Relaxed point defects in NbPO5 (P4/n)

Each is one defect in a periodic cell, named by the atoms that it adds and removes. Nearby atoms may have rearranged, and its site needn't be the most stable one. Unless it was free, the lattice is the bulk crystal's, which may come from another functional.

O in place of one P atom (Nb12O61P11, charge -5), loosely relaxed in r2SCAN+rVV10:
84
Lattice="-6.3691 6.3691 4.0615 -6.3691 -6.3691 4.0615 6.3691 0 8.1231" pbc="T T T"
P -1.635 1.543 2.008
O -4.258 -0.406 2.781
O -0.454 1.085 2.881
O -2.849 1.794 2.912
O -1.561 -1.6 3.065
Nb -4.814 1.463 3.299
O -6.18 -0.345 4.438
O -4.795 -4.841 4.936
Nb -1.732 -1.624 4.941
Nb -7.507 -1.451 4.932
O -4.641 1.735 5.044
O -3.374 -2.169 5.105
O -7.671 -3.621 5.246
O 0.417 -1.239 5.244
O -7.642 2.754 5.228
O -1.28 2.813 5.187
O -5.949 5.072 5.197
O -1.952 0.402 5.276
O -3.536 4.525 5.259
O -5.741 -2.006 5.909
P 1.595 -1.561 6.093
P -7.971 1.553 6.12
P -1.618 1.622 6.102
P -4.772 4.788 6.155
O -2.843 -4.424 6.922
O -5.502 -2.971 6.88
O 1.32 -2.776 6.998
O -10.856 -0.406 6.952
O 1.927 -0.363 7.006
O -6.75 1.214 6.953
O -0.373 1.323 6.957
O -9.149 1.944 7.041
O -2.76 2.047 7.001
O -5.07 3.606 7.013
O -4.465 6.043 6.963
O -4.229 -0.222 7.128
Nb -4.885 -4.709 7.203
O -7.98 -1.54 7.24
Nb -11.1 1.555 7.212
Nb 1.587 1.593 7.219
O -1.533 -1.595 7.316
Nb -4.724 1.437 7.292
O -1.541 4.817 7.261
O -4.797 -4.716 9.028
Nb -7.971 -1.583 9.016
O 1.554 1.583 9.003
Nb -1.583 -1.605 9.121
Nb -1.541 4.787 9.06
O -1.293 -3.601 9.237
O 2.823 -2.023 9.217
O 4.414 0.337 9.21
O -4.787 1.605 9.168
O -1.391 2.81 9.209
O -1.868 -6 9.329
O -3.578 -1.887 9.279
O -5.991 -1.285 9.295
O 0.42 -1.292 9.313
O -8.237 0.393 9.305
O -1.878 0.385 9.33
O -7.487 2.791 9.339
O -3.514 4.512 9.331
P 1.662 -1.638 10.131
P -1.633 1.64 10.15
P -1.581 -4.762 10.174
P -4.776 -1.581 10.167
P -7.963 1.625 10.178
O -0.366 -5.045 11.041
O -2.805 -4.465 11.025
O -5.078 -2.796 11.039
O 1.324 -2.822 11.034
O -0.386 1.48 10.983
O -4.488 -0.38 11.058
O -6.794 1.265 11.122
O -2.818 1.914 11.056
O 1.409 3.491 11.051
O -1.585 -1.766 11.233
Nb -4.823 1.617 11.248
O -1.533 4.724 11.315
O -4.793 1.596 13.078
Nb -1.546 4.751 13.15
O -3.458 -1.907 13.336
O -5.947 -1.408 13.379
O -2.101 0.368 13.44
P -4.647 -1.683 14.2

O in place of one P atom (Nb12O61P11, charge +2, atomic moments summing to 2.6 μB), loosely relaxed in r2SCAN+rVV10:
84
Lattice="-6.3691 6.3691 4.0615 -6.3691 -6.3691 4.0615 6.3691 0 8.1231" pbc="T T T"
P -1.634 1.589 2.036
O -0.351 1.414 2.868
O -4.527 -0.402 2.987
O -2.816 1.812 2.977
Nb -4.763 -4.805 3.204
O -1.66 -1.564 3.249
Nb -4.793 1.573 3.196
O -4.738 -4.863 4.988
Nb -1.373 -1.523 5.01
O -4.812 1.562 5.004
O 1.543 1.569 4.984
O -7.845 -3.571 5.185
O -1.541 -3.488 5.238
O 0.508 -1.334 5.163
O -1.701 0.431 5.192
O -1.267 2.874 5.209
O -3.583 4.444 5.226
O -6.014 5.087 5.228
O -7.637 2.81 5.284
O -6.056 -1.6 5.41
O -3.72 -0.913 5.65
P 1.687 -1.594 6.143
P -7.92 1.554 6.099
P -1.525 1.663 6.088
P -4.793 4.786 6.056
O -5.935 -2.382 6.531
O -4.699 -2.864 6.676
O -4.074 -0.435 6.728
O -2.812 1.882 6.896
O -10.887 -0.404 6.994
O 1.874 -0.356 6.992
O -6.696 1.248 6.989
O -0.362 1.4 7.029
O -9.153 1.772 6.96
O -5.137 3.621 7.01
O -4.466 5.93 7.01
O -2.818 -4.559 7.074
O -1.56 -1.569 7.18
O -8.147 -1.532 7.201
Nb -4.784 1.759 7.187
O -1.582 4.806 7.182
Nb -4.763 -4.909 7.268
Nb 1.615 1.636 7.27
Nb -1.575 -1.595 8.995
Nb -7.981 -1.539 8.979
O -4.727 1.545 8.953
Nb -1.57 4.781 8.97
O -5.984 -1.303 9.148
O 1.634 1.612 9.061
O -3.563 -1.825 9.185
O -1.846 -5.997 9.281
O -1.318 -3.554 9.274
O 2.797 -1.869 9.308
O 0.375 -1.346 9.326
O 4.5 0.348 9.313
O -8.274 0.409 9.287
O -1.859 0.369 9.253
O -1.332 2.812 9.26
O -3.511 4.494 9.288
P -4.79 -1.578 10.07
P -1.593 1.59 10.133
P -1.577 -4.777 10.155
P 1.592 -1.614 10.21
P -8.013 1.62 10.178
O -0.364 -5.036 11.046
O -2.804 -4.504 11.024
O -5.049 -2.792 10.954
O -4.543 -0.374 10.976
O -0.371 1.319 11.01
O -6.731 1.409 10.961
O -2.804 1.846 11.03
O 1.307 3.54 11.045
O -5.015 3.564 11.045
O 1.368 -2.827 11.105
O -1.612 -1.588 11.248
Nb -4.76 1.574 11.307
O -1.611 4.754 11.297
Nb -1.751 -1.611 13.033
O -4.772 1.558 13.089
Nb -1.63 4.758 13.074
O -3.662 -1.861 13.279
O -1.764 0.36 13.288
O -6.023 -1.307 13.357
P -4.826 -1.602 14.241

O in place of one P atom (Nb12O61P11, charge -2, atomic moments summing to 0.9 μB), loosely relaxed in r2SCAN+rVV10:
84
Lattice="-6.3691 6.3691 4.0615 -6.3691 -6.3691 4.0615 6.3691 0 8.1231" pbc="T T T"
P -1.599 1.531 2.019
O -4.527 -0.392 2.922
O -0.382 1.186 2.865
O -2.802 1.819 2.917
O -1.473 -1.505 3.015
Nb -4.758 -4.759 3.131
Nb -4.769 1.567 3.215
O -4.803 -4.77 4.931
O -3.354 -2.171 4.882
Nb -1.707 -1.587 4.862
O -4.769 1.585 4.99
O -5.941 5.094 5.137
O -7.712 -3.583 5.239
O 0.411 -1.246 5.241
O -1.939 0.424 5.246
O -7.648 2.774 5.238
O -1.245 2.834 5.161
O -3.534 4.503 5.217
O -6.023 -1.361 5.318
P 1.58 -1.563 6.103
P -7.902 1.552 6.121
P -1.604 1.643 6.076
P -4.783 4.747 6.08
O -5.162 -1.935 6.202
O -2.834 -4.386 6.887
O -0.361 1.339 6.938
O -4.457 6.002 6.93
O -5.703 -2.925 6.953
O 1.345 -2.753 7.042
O -10.856 -0.379 6.96
O 1.936 -0.338 6.973
O -6.707 1.226 6.982
O -9.15 1.83 6.972
O -2.747 2.104 6.958
O -5.096 3.588 6.952
Nb -4.764 -4.82 7.172
O -1.573 -1.602 7.196
O -8.053 -1.546 7.222
O -4.121 -0.17 7.213
Nb 1.586 1.601 7.233
O -1.574 4.792 7.239
Nb -4.683 1.482 7.331
O -4.754 -4.741 8.963
Nb -7.956 -1.573 9.015
Nb -1.605 -1.578 8.967
O 1.592 1.612 9.023
Nb -1.617 4.775 9.037
O 4.455 0.378 9.202
O -4.762 1.682 9.185
O -1.9 -5.98 9.283
O -1.305 -3.546 9.265
O -3.558 -1.898 9.284
O 2.807 -1.877 9.29
O -5.98 -1.275 9.258
O 0.369 -1.283 9.26
O -8.234 0.397 9.318
O -1.868 0.385 9.288
O -7.494 2.809 9.277
O -1.295 2.809 9.307
O -3.548 4.493 9.307
P -1.595 -4.759 10.147
P -4.776 -1.574 10.148
P 1.58 -1.592 10.138
P -7.924 1.654 10.137
P -1.588 1.593 10.181
O -0.375 -5.055 11.013
O -2.808 -4.445 11.018
O -5.08 -2.798 11.01
O 1.254 -2.819 10.986
O -4.489 -0.379 11.044
O -0.363 1.299 11.044
O -6.782 1.32 11.108
O -2.783 1.866 11.079
O 1.316 3.549 11.055
O -1.569 -1.595 11.311
Nb -4.793 1.629 11.256
O -1.582 4.759 11.3
Nb -1.673 -1.629 13.098
O -4.759 1.588 13.086
Nb -1.557 4.753 13.125
O -3.618 -1.905 13.322
O -1.841 0.347 13.338
O -6.015 -1.311 13.366
P -4.809 -1.602 14.239

O in place of one P atom (Nb12O61P11, charge -4, atomic moments summing to 0.9 μB), loosely relaxed in r2SCAN+rVV10:
84
Lattice="-6.3691 6.3691 4.0615 -6.3691 -6.3691 4.0615 6.3691 0 8.1231" pbc="T T T"
P -1.563 1.581 1.983
O -4.375 -0.347 2.825
O -0.388 1.164 2.87
O -2.779 1.873 2.877
O -1.558 -1.572 3.061
Nb -4.746 -4.758 3.17
Nb -4.737 1.59 3.217
O -6.222 -0.638 4.632
Nb -1.762 -1.624 4.932
O -4.796 -4.775 4.966
O -4.685 1.671 4.988
O -3.425 -2.125 5.068
O -7.604 -3.583 5.204
O 0.402 -1.268 5.235
O -7.686 2.77 5.217
O -1.265 2.813 5.191
O -3.542 4.486 5.197
O -5.952 5.059 5.167
O -1.922 0.405 5.257
P 1.574 -1.574 6.097
P -7.986 1.556 6.106
P -1.615 1.619 6.102
P -4.775 4.727 6.092
O -5.586 -2.117 6.25
O -2.798 -4.487 6.935
O -6.759 1.229 6.932
O -4.443 5.968 6.932
O -10.878 -0.356 6.965
O 1.902 -0.369 7.006
O -0.368 1.336 6.964
O -9.163 1.942 7.035
O -2.765 2.039 6.989
O -5.073 3.563 6.964
O -4.225 -0.226 7.128
Nb -4.771 -4.842 7.245
O -5.254 -2.945 7.188
O -7.946 -1.567 7.214
Nb 1.588 1.583 7.239
O -1.558 -1.597 7.251
Nb -4.736 1.429 7.29
O -1.576 4.799 7.253
O -4.751 -4.835 9.046
Nb -7.965 -1.594 8.999
O 1.586 1.615 9.026
Nb -1.61 -1.59 9.052
Nb -1.579 4.781 9.053
O -1.317 -3.58 9.238
O -3.594 -1.877 9.235
O 2.796 -1.932 9.249
O 4.463 0.376 9.214
O -4.782 1.617 9.16
O -1.881 -5.991 9.307
O -6.001 -1.286 9.297
O 0.378 -1.286 9.307
O -8.213 0.377 9.281
O -1.852 0.396 9.29
O -7.518 2.786 9.316
O -1.315 2.812 9.272
O -3.535 4.51 9.328
P 1.615 -1.586 10.148
P -1.589 -4.76 10.158
P -4.772 -1.582 10.151
P -7.924 1.603 10.157
P -1.578 1.608 10.169
O -0.37 -5.029 11.024
O -2.808 -4.476 11.026
O -5.062 -2.814 11.004
O 1.296 -2.786 11.04
O -0.342 1.367 11.02
O 1.351 3.563 11.042
O -4.485 -0.392 11.052
O -6.756 1.261 11.094
O -2.779 1.876 11.058
O -5.037 3.588 11.076
O -1.736 -1.695 11.182
Nb -4.781 1.611 11.253
O -1.573 4.751 11.318
Nb -1.355 -1.506 12.997
O -4.781 1.617 13.081
Nb -1.57 4.757 13.149
O -3.541 -1.882 13.333
O -5.99 -1.327 13.37
O -2.121 0.386 13.411
P -4.714 -1.601 14.196

Nb in place of one O atom (Nb13O59P12, charge +1), loosely relaxed in r2SCAN+rVV10:
84
Lattice="-6.3691 6.3691 4.0615 -6.3691 -6.3691 4.0615 6.3691 0 8.1231" pbc="T T T"
P -1.584 1.578 2.036
O -4.493 -0.391 2.886
O -0.369 1.262 2.903
O -2.79 1.846 2.94
O -1.697 -1.57 3.113
Nb -4.806 -4.775 3.205
Nb -4.749 1.576 3.178
Nb -1.774 -1.534 4.907
O -4.815 -4.769 4.99
O -4.768 1.536 4.992
O 1.62 1.523 4.985
O -7.699 -3.564 5.229
O -3.641 -2.051 5.248
O -6.019 -1.376 5.186
O 0.353 -1.404 5.17
O -1.823 0.442 5.235
O -7.683 2.817 5.245
O -1.19 2.839 5.211
O -6 5.038 5.235
O -8.148 0.383 5.333
O -3.577 4.363 5.279
P -4.856 -1.689 6.11
P 1.614 -1.525 6.072
P -1.506 1.645 6.1
P -4.791 4.752 6.112
P -7.97 1.64 6.165
O -2.816 -4.395 6.91
O -5.171 -2.858 7.027
O -4.547 -0.461 6.95
O -10.859 -0.378 7.021
O 1.817 -0.38 7.016
O -0.334 1.339 7.025
O -9.205 1.913 7.013
O -2.72 1.99 6.968
O -4.465 5.978 6.956
Nb -4.635 1.516 7.102
O -5.133 3.566 7.055
O -7.985 -1.6 7.229
O -1.61 -1.605 7.181
O -6.781 1.492 7.158
O -1.546 4.771 7.225
Nb -4.777 -4.809 7.257
Nb 1.62 1.625 7.267
Nb -6.144 2.761 8.95
Nb -7.985 -1.592 9.016
Nb -1.602 -1.579 8.976
O -4.534 1.422 9.04
Nb -1.555 4.795 9.01
O 1.642 1.622 9.059
O -1.827 -5.962 9.208
O 2.779 -1.888 9.222
O -3.55 4.607 9.244
O -1.313 -3.537 9.264
O -3.581 -1.83 9.252
O 0.36 -1.313 9.254
O -6.014 -1.221 9.291
O -8.41 0.328 9.314
O -1.858 0.387 9.274
O 4.484 0.38 9.261
O -1.342 2.824 9.32
P -8.051 1.678 9.976
P -1.581 -4.767 10.12
P -4.799 -1.587 10.129
P 1.58 -1.604 10.126
P -1.564 1.583 10.168
O -6.688 1.463 10.786
O -5.07 3.504 10.847
O -0.383 -5.057 11.019
O -2.8 -4.516 11.006
O -5.076 -2.819 10.984
O 1.295 -2.816 11.005
O -0.337 1.299 11.024
O -4.512 -0.434 11.108
O -2.749 1.825 11.12
O 1.337 3.546 11.066
O -1.637 -1.567 11.282
Nb -4.682 1.498 11.321
O -1.611 4.796 11.273
Nb -1.616 -1.597 13.071
O -4.782 1.574 13.097
Nb -1.611 4.785 13.067
O -3.568 -1.855 13.36
O -5.98 -1.316 13.382
P -4.767 -1.592 14.266

Nb in place of one O atom (Nb13O59P12, charge +3), loosely relaxed in r2SCAN+rVV10:
84
Lattice="-6.3691 6.3691 4.0615 -6.3691 -6.3691 4.0615 6.3691 0 8.1231" pbc="T T T"
O -1.906 0.306 1.259
P -1.595 1.566 2.069
O -4.466 -0.376 2.925
O -0.373 1.278 2.933
O -2.81 1.872 2.956
Nb -4.77 1.597 3.125
Nb -4.816 -4.785 3.219
O -1.332 -2.215 3.624
O -4.803 -4.775 5.002
O -4.794 1.561 5
O -7.718 -3.603 5.216
O -6.048 -1.367 5.202
O 0.413 -1.339 5.235
O -1.804 0.458 5.165
O -7.684 2.799 5.202
O -1.201 2.855 5.177
O -3.581 4.392 5.211
O -3.665 -1.995 5.258
Nb -1.801 -1.481 5.309
O -8.15 0.354 5.263
O -6.024 5.049 5.264
P -4.902 -1.692 6.124
P 1.667 -1.514 6.133
P -7.998 1.607 6.097
P -1.467 1.666 6.061
P -4.764 4.786 6.074
O -2.832 -4.386 6.925
O -2.721 1.911 6.926
O -5.175 -2.848 7.049
O -10.876 -0.382 7.002
O -4.546 -0.438 6.952
O -0.32 1.316 6.98
Nb -4.608 1.503 6.999
O -9.221 1.865 6.953
O -5.056 3.555 6.993
O -4.442 5.982 6.951
O 1.885 -0.35 7.061
O -6.781 1.468 7.09
O -1.56 -1.693 7.241
O -7.994 -1.596 7.179
O -1.568 4.759 7.166
Nb -4.782 -4.817 7.275
Nb 1.645 1.647 7.267
Nb -6.363 2.945 8.654
O -4.713 1.687 8.933
Nb -1.563 4.792 8.947
Nb -7.981 -1.566 8.972
O -4.737 -4.835 9.062
Nb -1.576 -1.601 9.121
O 1.635 1.645 9.072
O -1.816 -5.966 9.196
O -6.012 -1.244 9.231
O -1.287 -3.547 9.311
O 2.831 -1.917 9.333
O -3.562 -1.821 9.26
O 0.385 -1.313 9.305
O -8.419 0.33 9.292
O -1.863 0.372 9.265
O -1.347 2.818 9.272
O -3.524 4.609 9.268
P -8.101 1.683 9.962
P -1.569 -4.8 10.141
P -4.81 -1.565 10.11
P -1.58 1.595 10.14
P 1.602 -1.61 10.19
O -6.689 1.583 10.654
O -5.012 3.557 10.95
O -2.788 -4.529 11.024
O -5.07 -2.792 10.981
O -4.559 -0.359 11.024
O -0.347 1.31 11
O 1.31 3.552 11.045
O -0.387 -5.1 11.054
O 1.289 -2.815 11.065
O -2.775 1.835 11.073
O -1.632 -1.599 11.255
Nb -4.713 1.577 11.31
O -1.603 4.797 11.253
Nb -1.602 4.755 13.012
Nb -1.646 -1.639 13.074
O -4.839 1.589 13.082
O -3.585 -1.859 13.337
O -5.992 -1.316 13.342
P -4.792 -1.584 14.24

Nb in place of one O atom (Nb13O59P12, charge +5), loosely relaxed in r2SCAN+rVV10:
84
Lattice="-6.3691 6.3691 4.0615 -6.3691 -6.3691 4.0615 6.3691 0 8.1231" pbc="T T T"
Nb 0.045 0.123 0.507
Nb -1.785 -1.767 1.156
P -1.769 1.68 2.017
O -0.251 1.298 2.37
O -4.486 -0.345 2.979
O -1.529 -1.531 3.1
O -2.755 1.841 3.123
Nb -4.83 1.62 3.26
Nb -1.543 -1.583 5.015
O 1.535 1.461 4.988
O -4.848 1.67 5.068
O -1.353 -3.555 5.231
O -7.982 -3.507 5.16
O -3.527 -1.844 5.207
O -5.989 -1.391 5.168
O 0.411 -1.334 5.244
O -1.74 0.366 5.206
O -7.808 2.723 5.206
O -1.155 2.78 5.213
O -3.452 4.324 5.155
O -5.933 4.566 5.213
O -8.16 0.364 5.312
P -4.624 4.626 6.046
P -4.773 -1.585 6.054
P -1.495 1.592 6.096
P 1.601 -1.571 6.185
P -7.917 1.555 6.188
O -4.629 6.174 6.345
O -5.016 -2.838 6.939
O -2.767 1.844 6.917
O -2.808 -4.575 6.97
O -4.548 -0.368 6.954
O 1.823 -0.376 7.098
O -0.359 1.313 7.072
O -6.696 1.465 7.07
O -9.184 1.821 7.055
O -7.86 -1.63 7.185
O -1.6 -1.563 7.171
O -11.168 -0.361 7.169
Nb -4.683 1.595 7.213
O -4.786 3.656 7.186
O -1.658 4.79 7.205
Nb -4.706 -4.72 7.319
Nb 1.581 1.594 7.374
Nb -7.864 -1.626 8.959
Nb -1.647 -1.538 8.984
Nb -1.59 4.808 8.969
O -4.713 1.577 9.07
O -8.261 0.35 9.223
O 4.347 0.442 9.247
O 1.681 1.621 9.155
O -1.833 -5.954 9.27
O -1.259 -3.513 9.277
O -3.563 -1.936 9.261
O 2.662 -1.906 9.304
O -5.949 -1.301 9.287
O 0.299 -1.203 9.336
O -1.909 0.424 9.271
O -1.307 2.87 9.37
O -3.504 4.571 9.425
P -1.663 -4.711 10.113
P -7.956 1.543 10.109
P -4.754 -1.63 10.176
P 1.48 -1.501 10.216
P -1.592 1.61 10.179
O -2.871 -4.448 10.977
O -4.44 -0.382 11.013
O -6.73 1.268 10.975
O 1.321 3.544 11.016
O -0.435 -4.95 11.101
O -5.057 -2.818 11.072
O 1.226 -2.762 11.089
O -0.382 1.296 11.065
Nb -4.769 1.562 11.056
O -2.816 1.88 11.075
O -5.06 3.529 11.064
O -1.654 -1.532 11.246
O -1.193 5.208 11.611
Nb -1.609 -1.546 13.031
O -4.839 1.466 13.081
O -6.014 -1.287 13.33
O -3.577 -1.608 13.451
P -4.844 -1.572 14.249
Nb -4.734 1.73 14.868

Nb in place of one O atom (Nb13O59P12, charge +7), loosely relaxed in r2SCAN+rVV10:
84
Lattice="-6.3691 6.3691 4.0615 -6.3691 -6.3691 4.0615 6.3691 0 8.1231" pbc="T T T"
O -1.851 0.306 1.215
P -1.589 1.587 2.032
O -0.369 1.339 2.909
O -2.821 1.846 2.914
Nb -4.751 -4.736 3.287
O -1.515 -3.131 4.639
O -4.883 1.527 4.916
O 1.596 1.489 5.037
O -4.709 -4.745 5.066
O -3.668 -1.915 5.101
O 0.363 -1.365 5.109
O -1.821 0.477 5.101
O -7.776 -3.556 5.191
O -6.061 -1.43 5.248
O -1.157 2.896 5.225
O -6.033 4.998 5.244
O -8.014 0.41 5.257
O -7.652 2.901 5.298
O -3.558 4.339 5.313
Nb -1.843 -1.424 5.496
P -1.465 1.667 6.038
P -4.852 -1.754 6.069
P 1.646 -1.455 6.052
P -7.923 1.649 6.137
P -4.799 4.744 6.091
Nb -4.57 1.365 6.73
O -4.434 -0.514 6.914
O -9.184 1.841 6.94
O -2.738 1.937 6.869
O -4.988 -2.893 7.035
O -10.904 -0.343 7.035
O -0.351 1.257 6.965
O -5.13 3.516 7.048
O -4.518 5.933 6.978
O -2.734 -4.744 7.116
O -8.078 -1.626 7.087
O 1.81 -0.382 7.062
O -6.689 1.498 7.127
O -1.657 -1.629 7.25
Nb 1.61 1.683 7.201
Nb -4.784 -4.857 7.294
Nb -8.009 -1.599 8.848
O -4.739 1.544 8.77
Nb -6.064 2.903 8.776
O 1.584 1.664 9.034
O -6.046 -1.249 9.146
O -8.367 0.339 9.136
O -1.448 2.934 9.13
Nb -1.533 4.924 9.068
O 0.38 -1.351 9.223
O -1.885 0.44 9.209
O -3.536 4.705 9.193
O 2.857 -1.884 9.254
O -3.576 -1.822 9.283
Nb -1.589 -1.545 9.311
O -1.817 -5.925 9.435
O -1.302 -3.499 9.359
P -1.623 1.697 10.038
P -4.867 -1.577 10.055
P 1.609 -1.612 10.114
P -1.553 -4.687 10.289
P -8.04 0.752 10.577
O -6.685 1.521 10.558
O -5.111 3.481 10.664
O -5.187 -2.788 10.941
O 1.852 -0.348 10.95
O -0.384 1.481 10.9
O 1.338 -2.794 11.021
O -4.629 -0.382 11.011
O -2.806 1.935 11.003
O 1.389 3.587 11.006
O -2.823 -4.419 11.106
Nb 1.584 1.611 11.058
O -1.588 4.778 11.112
O -0.366 -4.962 11.186
O -1.606 -1.48 11.228
O -7.87 -0.684 11.244
Nb -4.683 1.51 11.347
Nb -1.601 4.785 12.903
Nb -1.646 -1.587 13.102
O -4.834 1.583 13.088
O -3.589 -1.717 13.271
O -5.998 -1.29 13.343
P -4.759 -1.521 14.242

Nb in place of one O atom (Nb13O59P12, charge +2, atomic moments summing to 0.9 μB), loosely relaxed in r2SCAN+rVV10:
84
Lattice="-6.3691 6.3691 4.0615 -6.3691 -6.3691 4.0615 6.3691 0 8.1231" pbc="T T T"
O -1.919 0.314 1.248
P -1.593 1.561 2.071
O -0.371 1.252 2.925
O -4.465 -0.39 2.957
O -2.795 1.879 2.961
Nb -4.819 -4.801 3.194
Nb -4.76 1.586 3.151
O -1.321 -2.059 3.536
O -4.781 -4.801 4.98
O -4.721 1.537 4.995
O -7.698 -3.608 5.222
O -6.069 -1.335 5.221
O -1.789 0.449 5.221
O -7.681 2.789 5.168
O -1.224 2.849 5.183
O -3.581 4.423 5.186
O -6.019 5.093 5.211
O -3.694 -1.98 5.261
Nb -1.819 -1.5 5.273
O 0.412 -1.487 5.34
P -8.018 1.582 6.035
P -4.777 4.789 6.038
P -4.923 -1.684 6.14
P -1.489 1.678 6.099
P 1.695 -1.557 6.196
O -2.839 -4.4 6.926
O -9.223 1.868 6.914
O -5.104 3.537 6.896
O -5.208 -2.872 7.022
O -4.567 -0.467 7.008
O -10.862 -0.394 6.982
O 1.897 -0.308 7.018
O -6.801 1.392 7.001
O -0.319 1.361 7.008
Nb -4.636 1.492 7.05
O -2.724 1.944 6.967
O -4.466 5.957 6.961
O -1.557 -1.677 7.244
O -8.006 -1.584 7.176
O -1.57 4.747 7.174
Nb -4.78 -4.83 7.27
Nb 1.645 1.66 7.272
Nb -6.429 2.929 8.513
Nb -7.976 -1.569 8.972
O -4.659 1.855 8.982
Nb -1.577 4.774 8.956
O -4.748 -4.817 9.053
Nb -1.572 -1.608 9.101
O 1.657 1.639 9.073
O -1.829 -5.977 9.202
O -6.008 -1.27 9.219
O -1.264 -3.562 9.29
O -3.557 -1.837 9.255
O 0.395 -1.303 9.32
O -8.379 0.324 9.326
O -1.86 0.367 9.264
O -1.329 2.812 9.308
O -3.528 4.581 9.28
O 2.849 -1.915 9.386
P -8.111 1.722 9.934
P -1.569 -4.8 10.131
P -4.8 -1.557 10.106
P 1.599 -1.612 10.211
P -1.572 1.575 10.159
O -6.689 1.712 10.63
O -2.783 -4.5 11.01
O -5.056 -2.771 10.995
O -4.565 -0.325 10.974
O -0.335 1.277 11.009
O -0.392 -5.113 11.052
O 1.274 -2.828 11.07
O -2.755 1.8 11.098
O 1.297 3.546 11.052
O -4.811 3.622 11.196
O -1.631 -1.625 11.256
Nb -4.722 1.631 11.294
O -1.632 4.805 11.268
Nb -1.601 4.759 13.028
Nb -1.658 -1.653 13.067
O -4.862 1.548 13.072
O -3.597 -1.896 13.329
O -6.002 -1.323 13.347
O -1.854 0.341 13.321
P -4.798 -1.603 14.235

Nb in place of one O atom (Nb13O59P12, charge +4, atomic moments summing to 0.9 μB), loosely relaxed in r2SCAN+rVV10:
84
Lattice="-6.3691 6.3691 4.0615 -6.3691 -6.3691 4.0615 6.3691 0 8.1231" pbc="T T T"
O -1.903 0.317 1.239
P -1.598 1.572 2.056
O -4.475 -0.373 2.922
O -0.384 1.277 2.933
O -2.817 1.868 2.948
Nb -4.776 1.603 3.07
Nb -4.8 -4.782 3.247
O -1.32 -2.252 3.714
O -4.788 -4.777 5.03
O 1.618 1.511 5.021
O -4.836 1.578 4.992
O -1.821 0.48 5.144
O -7.728 -3.583 5.22
O -3.677 -2.039 5.23
O -6.049 -1.376 5.212
O -7.684 2.816 5.225
O -1.168 2.866 5.162
O -3.587 4.372 5.245
Nb -1.844 -1.441 5.33
O 0.393 -1.38 5.266
O -8.101 0.371 5.294
O -6.032 5.028 5.281
P -1.429 1.685 6.045
P -4.907 -1.737 6.117
P 1.68 -1.516 6.147
P -7.974 1.628 6.131
P -4.784 4.745 6.104
O -4.483 -0.471 6.919
Nb -4.543 1.457 6.899
O -2.685 1.926 6.917
O -2.827 -4.399 6.981
O -10.88 -0.379 7.021
O -0.305 1.292 6.963
O -9.209 1.862 6.981
O -5.078 3.521 7.031
O -4.468 5.952 6.978
O -5.17 -2.87 7.061
O 1.876 -0.357 7.08
O -6.76 1.507 7.141
O -1.586 -1.662 7.222
O -8.019 -1.585 7.181
O -1.56 4.777 7.156
Nb -4.798 -4.852 7.292
Nb 1.664 1.651 7.258
O -4.769 1.694 8.815
Nb -6.348 2.922 8.751
Nb -1.559 4.804 8.937
Nb -8.002 -1.554 8.971
Nb -1.579 -1.598 9.14
O 1.634 1.649 9.075
O -1.801 -5.956 9.191
O -6.021 -1.241 9.209
O -1.875 0.378 9.245
O -1.279 -3.539 9.308
O 2.832 -1.91 9.328
O -3.565 -1.822 9.256
O 0.38 -1.315 9.304
O -8.435 0.356 9.298
O -1.358 2.825 9.251
O -3.53 4.63 9.26
P -8.131 1.692 9.989
P -1.55 -4.796 10.14
P -4.825 -1.572 10.089
P -1.585 1.602 10.116
P 1.603 -1.614 10.186
O -6.677 1.614 10.603
O -4.999 3.529 10.925
O -2.779 -4.524 11.017
O -5.077 -2.797 10.968
O -4.58 -0.358 11.003
O -0.352 1.316 10.976
O 1.317 3.555 11.03
O -0.374 -5.087 11.059
O 1.292 -2.817 11.064
O -2.779 1.83 11.059
O -1.64 -1.572 11.249
O -1.602 4.789 11.232
Nb -4.698 1.559 11.339
Nb -1.601 4.761 12.989
Nb -1.653 -1.616 13.075
O -4.818 1.574 13.094
O -3.588 -1.825 13.328
O -5.993 -1.304 13.34
P -4.794 -1.565 14.24
